Relaxed structures from a DFT study of Cu on Ru's site at the I2 stacking fault on (0001) in Ru (P63/mmc)

They can include metastable forms and reference structures, such as a clean host or a free molecule. Learned potentials proposed many of the starting structures, and made any amorphous part.

A guest at one site (CuRu143), relaxed in r2SCAN:
144
Lattice="8.1128 -4.6839 0 0 9.3679 0 -1.3521 -0.7807 25.6536" pbc="T T T"
Ru 6.763 -3.903 2.088
Ru 2.706 -1.56 2.086
Ru 5.41 -1.561 2.091
Ru 1.353 0.781 2.1
Ru 4.057 0.781 2.088
Ru 6.762 0.781 2.091
Ru 0.002 3.123 2.086
Ru 2.705 3.123 2.088
Ru 5.408 3.123 2.089
Ru 1.354 5.466 2.091
Ru 4.058 5.465 2.091
Ru 0.001 7.808 2.088
Ru 4.06 -2.341 4.224
Ru 6.764 -2.34 4.232
Ru 0.003 0.002 4.222
Ru 2.708 0.002 4.223
Ru 5.412 0.002 4.223
Ru 1.356 2.345 4.223
Ru 4.059 2.344 4.233
Ru 6.764 2.343 4.224
Ru 0.003 4.686 4.224
Ru 2.708 4.686 4.223
Ru 5.411 4.686 4.224
Ru 1.356 7.028 4.232
Ru 6.765 -3.907 6.361
Ru 2.706 -1.557 6.36
Ru 5.412 -1.563 6.371
Ru 1.352 0.781 6.363
Ru 4.054 0.777 6.363
Ru 6.761 0.781 6.362
Ru 0.005 3.122 6.36
Ru 2.699 3.122 6.363
Ru 5.406 3.121 6.368
Ru 1.352 5.468 6.371
Ru 4.057 5.465 6.362
Ru -0.001 7.812 6.361
Ru 4.06 -2.343 8.47
Ru 6.771 -2.347 8.481
Ru 0.012 0.007 8.473
Ru 2.694 0.008 8.475
Ru 5.414 0 8.469
Ru 1.354 2.329 8.475
Ru 4.05 2.338 8.48
Ru 6.761 2.342 8.469
Ru 0.001 4.687 8.47
Ru 2.707 4.688 8.469
Ru 5.408 4.684 8.469
Ru 1.353 7.037 8.481
Ru 6.717 -3.918 10.612
Ru 2.721 -1.591 10.611
Ru 5.397 -1.566 10.606
Ru 4.08 0.765 10.612
Ru 6.751 0.776 10.597
Ru 5.402 3.119 10.606
Ru -0.017 3.152 10.611
Ru 2.702 3.151 10.612
Ru 1.342 5.457 10.606
Ru 4.048 5.458 10.597
Ru -0.035 7.776 10.612
Cu 1.347 0.777 10.655
Ru 5.43 -3.114 12.84
Ru 1.359 -0.801 12.843
Ru 4.055 -0.769 12.825
Ru 6.772 -0.786 12.839
Ru -0.014 1.578 12.843
Ru 2.734 1.579 12.842
Ru 5.407 1.569 12.839
Ru 1.361 3.896 12.825
Ru 4.062 3.898 12.839
Ru 6.781 3.915 12.827
Ru 0.018 6.26 12.84
Ru 2.705 6.258 12.839
Ru 4.057 -2.343 14.969
Ru 6.764 -2.345 14.958
Ru 0.001 0.001 14.964
Ru 2.701 0.001 14.963
Ru 5.409 -0.003 14.97
Ru 1.351 2.339 14.963
Ru 4.051 2.339 14.958
Ru 6.757 2.341 14.97
Ru 0 4.685 14.969
Ru 2.702 4.685 14.97
Ru 5.406 4.682 14.97
Ru 1.351 7.03 14.958
Ru 5.409 -3.123 17.081
Ru 1.352 -0.779 17.082
Ru 4.055 -0.779 17.076
Ru 6.761 -0.781 17.081
Ru 0.001 1.56 17.082
Ru 2.702 1.56 17.082
Ru 5.408 1.561 17.081
Ru 1.352 3.901 17.076
Ru 4.056 3.903 17.081
Ru 6.763 3.904 17.075
Ru 0 6.246 17.081
Ru 2.704 6.246 17.081
Ru 4.054 -2.344 19.221
Ru 6.757 -2.344 19.217
Ru -0.004 -0.002 19.223
Ru 2.701 -0.002 19.221
Ru 5.405 -0.003 19.222
Ru 1.349 2.34 19.221
Ru 4.053 2.34 19.216
Ru 6.757 2.341 19.221
Ru -0.003 4.682 19.221
Ru 2.7 4.682 19.222
Ru 5.406 4.682 19.221
Ru 1.349 7.024 19.217
Ru 5.407 -3.123 21.356
Ru 1.351 -0.782 21.356
Ru 4.055 -0.781 21.351
Ru 6.759 -0.782 21.354
Ru -0.001 1.561 21.356
Ru 2.703 1.561 21.357
Ru 5.407 1.56 21.353
Ru 1.351 3.902 21.351
Ru 4.055 3.902 21.353
Ru 6.76 3.903 21.352
Ru -0.001 6.245 21.356
Ru 2.703 6.244 21.354
Ru 4.054 -2.343 23.485
Ru 6.758 -2.343 23.482
Ru -0.003 -0.002 23.488
Ru 2.703 -0.001 23.484
Ru 5.406 -0.002 23.486
Ru 1.35 2.341 23.484
Ru 4.054 2.341 23.482
Ru 6.758 2.341 23.484
Ru -0.002 4.683 23.485
Ru 2.701 4.682 23.486
Ru 5.406 4.683 23.484
Ru 1.35 7.024 23.482
Ru 2.706 -3.122 25.615
Ru 5.411 -3.122 25.616
Ru -1.35 -0.779 25.61
Ru 1.354 -0.779 25.611
Ru 4.059 -0.779 25.613
Ru 0.002 1.562 25.611
Ru 2.706 1.562 25.617
Ru 5.411 1.562 25.615
Ru -1.351 3.904 25.615
Ru 1.355 3.905 25.613
Ru 4.058 3.905 25.615
Ru 0.002 6.247 25.616

A guest at one site (CuRu143), relaxed in r2SCAN:
144
Lattice="8.1128 -4.6839 0 0 9.3679 0 -1.3521 -0.7807 25.6536" pbc="T T T"
Ru 6.761 -3.902 2.09
Ru 2.704 -1.559 2.098
Ru 5.41 -1.56 2.089
Ru 1.355 0.782 2.09
Ru 4.058 0.782 2.088
Ru 6.762 0.782 2.087
Ru 0.002 3.121 2.098
Ru 2.706 3.124 2.088
Ru 5.412 3.125 2.099
Ru 1.354 5.466 2.089
Ru 4.058 5.465 2.087
Ru 0.001 7.806 2.09
Ru 4.059 -2.339 4.23
Ru 6.763 -2.338 4.22
Ru 0.004 0.002 4.232
Ru 2.71 0.004 4.221
Ru 5.412 0.002 4.224
Ru 1.359 2.345 4.221
Ru 4.061 2.345 4.229
Ru 6.765 2.341 4.223
Ru 0.004 4.685 4.23
Ru 2.708 4.686 4.224
Ru 5.41 4.688 4.223
Ru 1.356 7.026 4.22
Ru 6.772 -3.91 6.337
Ru 1.344 0.776 6.339
Ru -0.001 7.82 6.337
Ru 2.699 -1.559 6.363
Ru 5.408 -1.559 6.363
Ru 4.058 0.78 6.362
Ru 6.76 0.78 6.363
Ru 0 3.117 6.363
Ru 2.705 3.124 6.362
Ru 5.414 3.126 6.365
Ru 1.354 5.463 6.363
Ru 4.055 5.464 6.363
Ru 4.058 -2.34 8.474
Ru 6.767 -2.343 8.474
Cu 0 0 8.5
Ru 2.703 -0.002 8.474
Ru 5.411 0.001 8.473
Ru 1.349 2.342 8.474
Ru 4.058 2.343 8.473
Ru 6.763 2.349 8.475
Ru 0.002 4.684 8.474
Ru 2.706 4.685 8.473
Ru 5.416 4.682 8.475
Ru 1.355 7.032 8.474
Ru 6.728 -3.893 10.644
Ru 2.69 -1.566 10.597
Ru 5.402 -1.574 10.606
Ru 1.373 0.793 10.647
Ru 4.041 0.781 10.606
Ru 6.759 0.779 10.607
Ru -0.011 3.113 10.597
Ru 2.697 3.109 10.606
Ru 5.399 3.117 10.598
Ru 1.338 5.465 10.606
Ru 4.054 5.464 10.607
Ru -0.007 7.773 10.644
Ru 5.428 -3.128 12.81
Ru 1.355 -0.771 12.835
Ru 4.073 -0.777 12.839
Ru 6.767 -0.767 12.838
Ru 0.01 1.559 12.835
Ru 2.694 1.555 12.807
Ru 5.413 1.56 12.838
Ru 1.363 3.916 12.839
Ru 4.058 3.908 12.838
Ru 6.774 3.911 12.84
Ru 2.72 6.244 12.838
Ru 0.005 6.265 12.81
Ru 4.051 -2.341 14.972
Ru 6.755 -2.343 14.97
Ru -0.001 -0.001 14.974
Ru 2.704 0 14.969
Ru 5.407 -0.001 14.962
Ru 1.352 2.342 14.969
Ru 4.057 2.342 14.974
Ru 6.76 2.339 14.97
Ru -0.002 4.678 14.972
Ru 2.702 4.683 14.962
Ru 5.406 4.684 14.97
Ru 1.349 7.022 14.97
Ru 5.407 -3.122 17.08
Ru 1.352 -0.782 17.081
Ru 4.056 -0.781 17.086
Ru 6.76 -0.78 17.084
Ru -0.001 1.562 17.081
Ru 2.705 1.562 17.078
Ru 5.408 1.561 17.083
Ru 1.352 3.903 17.086
Ru 4.055 3.903 17.083
Ru 6.758 3.902 17.083
Ru 0 6.244 17.08
Ru 2.704 6.245 17.084
Ru 4.053 -2.344 19.222
Ru 6.757 -2.345 19.224
Ru -0.005 -0.003 19.219
Ru 2.7 -0.002 19.22
Ru 5.405 -0.002 19.214
Ru 1.349 2.339 19.22
Ru 4.054 2.34 19.223
Ru 6.757 2.341 19.222
Ru -0.004 4.682 19.222
Ru 2.7 4.682 19.214
Ru 5.406 4.681 19.222
Ru 1.348 7.024 19.224
Ru 5.407 -3.123 21.353
Ru 1.351 -0.781 21.355
Ru 4.056 -0.781 21.357
Ru 6.758 -0.782 21.355
Ru -0.001 1.561 21.355
Ru 2.703 1.561 21.352
Ru 5.407 1.56 21.355
Ru 1.351 3.903 21.357
Ru 4.054 3.903 21.355
Ru 6.76 3.903 21.363
Ru -0.001 6.244 21.353
Ru 2.702 6.244 21.355
Ru 4.054 -2.343 23.486
Ru 6.758 -2.343 23.487
Ru -0.001 -0.001 23.48
Ru 2.702 -0.001 23.485
Ru 5.407 -0.001 23.483
Ru 1.35 2.341 23.485
Ru 4.055 2.341 23.488
Ru 6.758 2.341 23.481
Ru -0.002 4.682 23.486
Ru 2.702 4.683 23.483
Ru 5.406 4.683 23.481
Ru 1.35 7.024 23.487
Ru 2.705 -3.121 25.616
Ru 5.411 -3.122 25.609
Ru -1.349 -0.779 25.621
Ru 1.353 -0.778 25.61
Ru 4.059 -0.779 25.616
Ru 0.002 1.561 25.61
Ru 2.708 1.563 25.613
Ru 5.412 1.564 25.61
Ru -1.35 3.904 25.616
Ru 1.355 3.905 25.616
Ru 4.06 3.905 25.61
Ru 0.002 6.247 25.609

A guest at one site (CuRu143), relaxed in r2SCAN:
144
Lattice="8.1128 -4.6839 0 0 9.3679 0 -1.3521 -0.7807 25.6536" pbc="T T T"
Ru 6.761 -3.904 2.09
Ru 2.707 -1.561 2.089
Ru 5.412 -1.561 2.094
Ru 1.354 0.781 2.096
Ru 4.06 0.78 2.09
Ru 6.762 0.782 2.089
Ru 0.002 3.125 2.089
Ru 2.705 3.126 2.09
Ru 5.409 3.123 2.093
Ru 1.354 5.467 2.094
Ru 4.058 5.465 2.089
Ru -0.001 7.808 2.09
Ru 4.063 -2.341 4.222
Ru 6.768 -2.341 4.228
Ru 0.01 0.006 4.203
Ru 2.701 0.006 4.202
Ru 5.414 0.001 4.223
Ru 1.356 2.336 4.202
Ru 4.058 2.343 4.228
Ru 6.761 2.343 4.222
Ru 0.004 4.689 4.222
Ru 2.708 4.689 4.223
Ru 5.41 4.684 4.222
Ru 1.356 7.032 4.228
Cu 1.353 0.781 6.344
Ru 6.758 -3.901 6.362
Ru 2.705 -1.566 6.363
Ru 5.408 -1.561 6.362
Ru 4.059 0.783 6.362
Ru 6.761 0.781 6.362
Ru -0.003 3.126 6.363
Ru 2.707 3.124 6.362
Ru 5.41 3.123 6.363
Ru 1.352 5.464 6.362
Ru 4.056 5.465 6.362
Ru 0 7.803 6.362
Ru 4.062 -2.343 8.475
Ru 6.765 -2.342 8.47
Ru 0.016 0.009 8.49
Ru 2.688 0.012 8.492
Ru 5.413 -0.002 8.475
Ru 1.354 2.322 8.492
Ru 4.056 2.342 8.468
Ru 6.758 2.341 8.475
Ru 0.002 4.69 8.475
Ru 2.705 4.689 8.475
Ru 5.406 4.682 8.475
Ru 1.354 7.029 8.47
Ru 6.751 -3.92 10.605
Ru 2.706 -1.562 10.607
Ru 5.397 -1.564 10.6
Ru 1.339 0.773 10.607
Ru 4.051 0.763 10.603
Ru 6.748 0.773 10.607
Ru 0 3.124 10.607
Ru 2.686 3.127 10.603
Ru 5.402 3.119 10.605
Ru 1.344 5.456 10.6
Ru 4.044 5.458 10.607
Ru -0.019 7.807 10.605
Ru 5.422 -3.117 12.837
Ru 1.362 -0.786 12.841
Ru 4.062 -0.775 12.832
Ru 6.773 -0.779 12.836
Ru 0 1.573 12.841
Ru 2.723 1.572 12.842
Ru 5.413 1.568 12.836
Ru 1.36 3.905 12.832
Ru 4.065 3.904 12.836
Ru 6.77 3.909 12.833
Ru 0.011 6.254 12.837
Ru 2.712 6.255 12.836
Ru 4.055 -2.343 14.971
Ru 6.759 -2.343 14.97
Ru -0.001 -0.001 14.969
Ru 2.703 -0.001 14.967
Ru 5.407 -0.001 14.972
Ru 1.351 2.341 14.967
Ru 4.056 2.341 14.97
Ru 6.759 2.34 14.97
Ru -0.002 4.683 14.971
Ru 2.702 4.684 14.972
Ru 5.406 4.683 14.97
Ru 1.351 7.025 14.97
Ru 5.408 -3.124 17.083
Ru 1.351 -0.78 17.083
Ru 4.056 -0.781 17.081
Ru 6.76 -0.78 17.082
Ru 0 1.56 17.083
Ru 2.703 1.561 17.083
Ru 5.409 1.56 17.082
Ru 1.352 3.903 17.081
Ru 4.056 3.904 17.082
Ru 6.762 3.904 17.081
Ru -0.001 6.246 17.083
Ru 2.705 6.244 17.082
Ru 4.054 -2.343 19.222
Ru 6.757 -2.344 19.22
Ru -0.004 -0.002 19.228
Ru 2.702 -0.002 19.221
Ru 5.405 -0.002 19.223
Ru 1.349 2.341 19.221
Ru 4.053 2.34 19.22
Ru 6.757 2.341 19.222
Ru -0.002 4.682 19.222
Ru 2.7 4.682 19.223
Ru 5.405 4.681 19.222
Ru 1.349 7.024 19.22
Ru 5.407 -3.123 21.357
Ru 1.351 -0.781 21.353
Ru 4.055 -0.781 21.356
Ru 6.759 -0.781 21.356
Ru -0.001 1.561 21.353
Ru 2.703 1.561 21.357
Ru 5.407 1.56 21.356
Ru 1.351 3.903 21.356
Ru 4.055 3.903 21.356
Ru 6.76 3.903 21.354
Ru -0.001 6.244 21.357
Ru 2.703 6.244 21.356
Ru 4.055 -2.343 23.486
Ru 6.759 -2.343 23.481
Ru -0.002 -0.001 23.492
Ru 2.702 -0.002 23.482
Ru 5.407 -0.001 23.486
Ru 1.349 2.34 23.482
Ru 4.054 2.341 23.486
Ru 6.758 2.342 23.482
Ru -0.002 4.683 23.486
Ru 2.702 4.683 23.486
Ru 5.407 4.682 23.482
Ru 1.35 7.025 23.481
Ru 2.706 -3.122 25.614
Ru 5.412 -3.122 25.62
Ru -1.351 -0.78 25.612
Ru 1.355 -0.78 25.614
Ru 4.059 -0.779 25.614
Ru 0.002 1.564 25.614
Ru 2.705 1.562 25.62
Ru 5.411 1.562 25.614
Ru -1.35 3.905 25.614
Ru 1.355 3.904 25.614
Ru 4.059 3.905 25.614
Ru 0.003 6.248 25.62

A guest at one site (CuRu143), relaxed in r2SCAN:
144
Lattice="8.1128 -4.6839 0 0 9.3679 0 -1.3521 -0.7807 25.6536" pbc="T T T"
Ru 6.759 -3.899 2.089
Ru 2.705 -1.565 2.089
Ru 5.409 -1.56 2.089
Cu 1.354 0.781 2.092
Ru 4.06 0.784 2.089
Ru 6.761 0.782 2.089
Ru -0.003 3.125 2.089
Ru 2.709 3.124 2.089
Ru 5.412 3.124 2.088
Ru 1.353 5.464 2.089
Ru 4.058 5.465 2.089
Ru 0.002 7.803 2.089
Ru 4.062 -2.341 4.223
Ru 6.769 -2.341 4.217
Ru 0.01 0.006 4.243
Ru 2.7 0.007 4.244
Ru 5.414 0.001 4.224
Ru 1.356 2.335 4.244
Ru 4.057 2.342 4.217
Ru 6.763 2.343 4.223
Ru 0.003 4.688 4.223
Ru 2.708 4.688 4.224
Ru 5.411 4.685 4.223
Ru 1.357 7.032 4.217
Ru 6.761 -3.904 6.362
Ru 2.706 -1.562 6.363
Ru 5.411 -1.563 6.355
Ru 1.353 0.781 6.355
Ru 4.058 0.78 6.362
Ru 6.761 0.781 6.362
Ru 0.001 3.125 6.363
Ru 2.704 3.124 6.362
Ru 5.407 3.122 6.356
Ru 1.352 5.467 6.355
Ru 4.057 5.465 6.362
Ru -0.001 7.807 6.362
Ru 4.058 -2.341 8.474
Ru 6.763 -2.341 8.467
Ru 0.001 0.001 8.474
Ru 2.706 0.001 8.475
Ru 5.41 0.001 8.474
Ru 1.354 2.343 8.475
Ru 4.058 2.343 8.468
Ru 6.763 2.343 8.474
Ru 0.002 4.685 8.474
Ru 2.706 4.684 8.474
Ru 5.411 4.686 8.474
Ru 1.354 7.028 8.467
Ru 6.753 -3.911 10.61
Ru 2.697 -1.566 10.612
Ru 5.399 -1.565 10.605
Ru 1.343 0.775 10.6
Ru 4.049 0.773 10.61
Ru 6.751 0.774 10.604
Ru -0.008 3.119 10.612
Ru 2.694 3.12 10.61
Ru 5.4 3.118 10.608
Ru 1.345 5.458 10.605
Ru 4.046 5.459 10.604
Ru -0.011 7.804 10.61
Ru 5.42 -3.119 12.839
Ru 1.363 -0.779 12.837
Ru 4.065 -0.776 12.833
Ru 6.772 -0.777 12.836
Ru 0.007 1.57 12.837
Ru 2.714 1.567 12.839
Ru 5.416 1.567 12.835
Ru 1.36 3.908 12.833
Ru 4.065 3.906 12.835
Ru 6.768 3.907 12.833
Ru 0.009 6.253 12.839
Ru 2.713 6.253 12.836
Ru 4.055 -2.343 14.97
Ru 6.759 -2.343 14.969
Ru -0.002 -0.001 14.974
Ru 2.703 0 14.97
Ru 5.407 -0.002 14.971
Ru 1.351 2.341 14.97
Ru 4.054 2.341 14.969
Ru 6.759 2.341 14.97
Ru -0.001 4.683 14.97
Ru 2.702 4.683 14.971
Ru 5.407 4.683 14.97
Ru 1.351 7.025 14.969
Ru 5.408 -3.123 17.084
Ru 1.352 -0.78 17.08
Ru 4.057 -0.781 17.083
Ru 6.76 -0.78 17.083
Ru 0 1.561 17.08
Ru 2.703 1.561 17.085
Ru 5.409 1.56 17.083
Ru 1.352 3.903 17.083
Ru 4.056 3.904 17.083
Ru 6.76 3.903 17.08
Ru -0.001 6.245 17.084
Ru 2.704 6.244 17.083
Ru 4.053 -2.344 19.223
Ru 6.757 -2.345 19.217
Ru -0.004 -0.002 19.232
Ru 2.7 -0.003 19.219
Ru 5.405 -0.002 19.223
Ru 1.348 2.339 19.219
Ru 4.052 2.339 19.221
Ru 6.757 2.341 19.219
Ru -0.003 4.682 19.223
Ru 2.701 4.682 19.223
Ru 5.406 4.681 19.219
Ru 1.348 7.024 19.217
Ru 5.408 -3.124 21.363
Ru 1.352 -0.782 21.355
Ru 4.055 -0.781 21.355
Ru 6.758 -0.782 21.356
Ru -0.002 1.562 21.355
Ru 2.702 1.56 21.363
Ru 5.407 1.56 21.355
Ru 1.351 3.902 21.355
Ru 4.054 3.903 21.355
Ru 6.758 3.902 21.355
Ru -0.002 6.245 21.363
Ru 2.702 6.244 21.356
Ru 4.055 -2.344 23.491
Ru 6.759 -2.342 23.483
Ru -0.002 -0.001 23.49
Ru 2.703 -0.003 23.484
Ru 5.406 -0.001 23.486
Ru 1.349 2.343 23.484
Ru 4.053 2.34 23.49
Ru 6.757 2.341 23.484
Ru -0.002 4.684 23.491
Ru 2.702 4.682 23.486
Ru 5.405 4.681 23.484
Ru 1.352 7.024 23.483
Ru 2.709 -3.122 25.613
Ru 5.415 -3.123 25.618
Ru -1.343 -0.775 25.593
Ru 1.346 -0.775 25.593
Ru 4.06 -0.781 25.613
Ru 0.002 1.553 25.593
Ru 2.703 1.56 25.618
Ru 5.409 1.561 25.613
Ru -1.35 3.907 25.613
Ru 1.354 3.907 25.613
Ru 4.056 3.903 25.613
Ru 0.003 6.251 25.618

A guest at one site (CuRu143), relaxed in r2SCAN:
144
Lattice="8.1128 -4.6839 0 0 9.3679 0 -1.3521 -0.7807 25.6536" pbc="T T T"
Ru 6.771 -3.908 2.109
Ru 2.702 -1.559 2.084
Ru 5.407 -1.56 2.089
Ru 1.345 0.777 2.108
Ru 4.06 0.784 2.089
Ru 6.763 0.779 2.089
Ru 0.001 3.12 2.084
Ru 2.708 3.124 2.089
Ru 5.412 3.125 2.083
Ru 1.353 5.463 2.089
Ru 4.056 5.467 2.089
Ru 0.001 7.817 2.109
Ru 4.058 -2.339 4.216
Ru 6.762 -2.34 4.225
Ru 0.003 0.002 4.215
Ru 2.709 0.004 4.222
Ru 5.412 0.002 4.221
Ru 1.358 2.344 4.222
Ru 4.061 2.345 4.219
Ru 6.765 2.342 4.223
Ru 0.003 4.684 4.216
Ru 2.708 4.686 4.221
Ru 5.41 4.688 4.223
Ru 1.355 7.026 4.225
Ru 6.76 -3.903 6.362
Ru 2.704 -1.56 6.355
Ru 5.409 -1.56 6.361
Ru 1.353 0.781 6.362
Ru 4.057 0.78 6.361
Ru 6.76 0.781 6.362
Ru 0.001 3.122 6.355
Ru 2.704 3.124 6.361
Ru 5.41 3.124 6.355
Ru 1.354 5.464 6.361
Ru 4.057 5.464 6.362
Ru 0 7.806 6.362
Ru 4.057 -2.341 8.473
Ru 6.762 -2.342 8.477
Ru 0.002 0.001 8.468
Ru 2.705 0.002 8.476
Ru 5.41 0.001 8.473
Ru 1.354 2.342 8.476
Ru 4.059 2.344 8.473
Ru 6.763 2.344 8.477
Ru 0.001 4.684 8.473
Ru 2.706 4.685 8.473
Ru 5.411 4.685 8.477
Ru 1.353 7.027 8.477
Ru 6.75 -3.907 10.61
Ru 2.695 -1.566 10.605
Ru 5.4 -1.566 10.605
Ru 1.345 0.777 10.612
Ru 4.047 0.775 10.605
Ru 6.752 0.776 10.607
Ru -0.009 3.117 10.605
Ru 2.695 3.117 10.605
Ru 5.398 3.117 10.604
Ru 1.344 5.459 10.605
Ru 4.048 5.46 10.607
Ru -0.008 7.799 10.61
Ru 5.417 -3.118 12.835
Ru 1.361 -0.775 12.836
Ru 4.067 -0.774 12.838
Ru 6.768 -0.774 12.838
Ru 0.009 1.566 12.836
Ru 2.71 1.565 12.834
Ru 5.418 1.565 12.837
Ru 1.363 3.909 12.838
Ru 4.064 3.91 12.837
Ru 6.773 3.91 12.846
Ru 2.714 6.248 12.838
Ru 0.008 6.25 12.835
Ru 4.054 -2.342 14.971
Ru 6.759 -2.342 14.971
Ru -0.002 -0.001 14.968
Ru 2.703 -0.001 14.971
Ru 5.407 -0.001 14.97
Ru 1.351 2.341 14.971
Ru 4.055 2.341 14.972
Ru 6.759 2.341 14.967
Ru -0.001 4.682 14.971
Ru 2.703 4.683 14.97
Ru 5.407 4.683 14.967
Ru 1.351 7.025 14.971
Ru 5.408 -3.123 17.079
Ru 1.351 -0.78 17.08
Ru 4.056 -0.781 17.083
Ru 6.76 -0.782 17.084
Ru 0 1.56 17.08
Ru 2.705 1.562 17.083
Ru 5.409 1.562 17.08
Ru 1.352 3.903 17.083
Ru 4.057 3.903 17.08
Ru 6.76 3.903 17.091
Ru 0 6.245 17.079
Ru 2.703 6.245 17.084
Ru 4.053 -2.344 19.222
Ru 6.757 -2.346 19.229
Ru -0.002 -0.001 19.221
Ru 2.701 -0.002 19.222
Ru 5.405 -0.002 19.222
Ru 1.349 2.34 19.222
Ru 4.055 2.341 19.229
Ru 6.757 2.338 19.221
Ru -0.003 4.682 19.222
Ru 2.701 4.682 19.222
Ru 5.404 4.683 19.221
Ru 1.347 7.025 19.229
Ru 5.405 -3.123 21.354
Ru 1.352 -0.78 21.355
Ru 4.055 -0.781 21.355
Ru 6.759 -0.783 21.362
Ru 0 1.561 21.355
Ru 2.704 1.561 21.361
Ru 5.408 1.558 21.356
Ru 1.351 3.903 21.355
Ru 4.053 3.904 21.356
Ru 6.759 3.902 21.36
Ru -0.002 6.243 21.354
Ru 2.701 6.246 21.362
Ru 4.052 -2.342 23.485
Ru 6.758 -2.348 23.489
Ru -0.01 -0.006 23.465
Ru 2.704 0 23.484
Ru 5.406 -0.004 23.484
Ru 1.352 2.342 23.484
Ru 4.058 2.343 23.489
Ru 6.758 2.351 23.464
Ru -0.002 4.68 23.485
Ru 2.699 4.684 23.484
Ru 5.416 4.677 23.464
Ru 1.345 7.026 23.489
Ru 2.707 -3.122 25.613
Ru 5.411 -3.117 25.613
Cu -1.35 -0.78 25.613
Ru 1.358 -0.782 25.613
Ru 4.059 -0.779 25.613
Ru 0.002 1.567 25.613
Ru 2.705 1.562 25.613
Ru 5.408 1.561 25.613
Ru -1.35 3.905 25.613
Ru 1.355 3.904 25.613
Ru 4.056 3.903 25.613
Ru 0.006 6.244 25.613
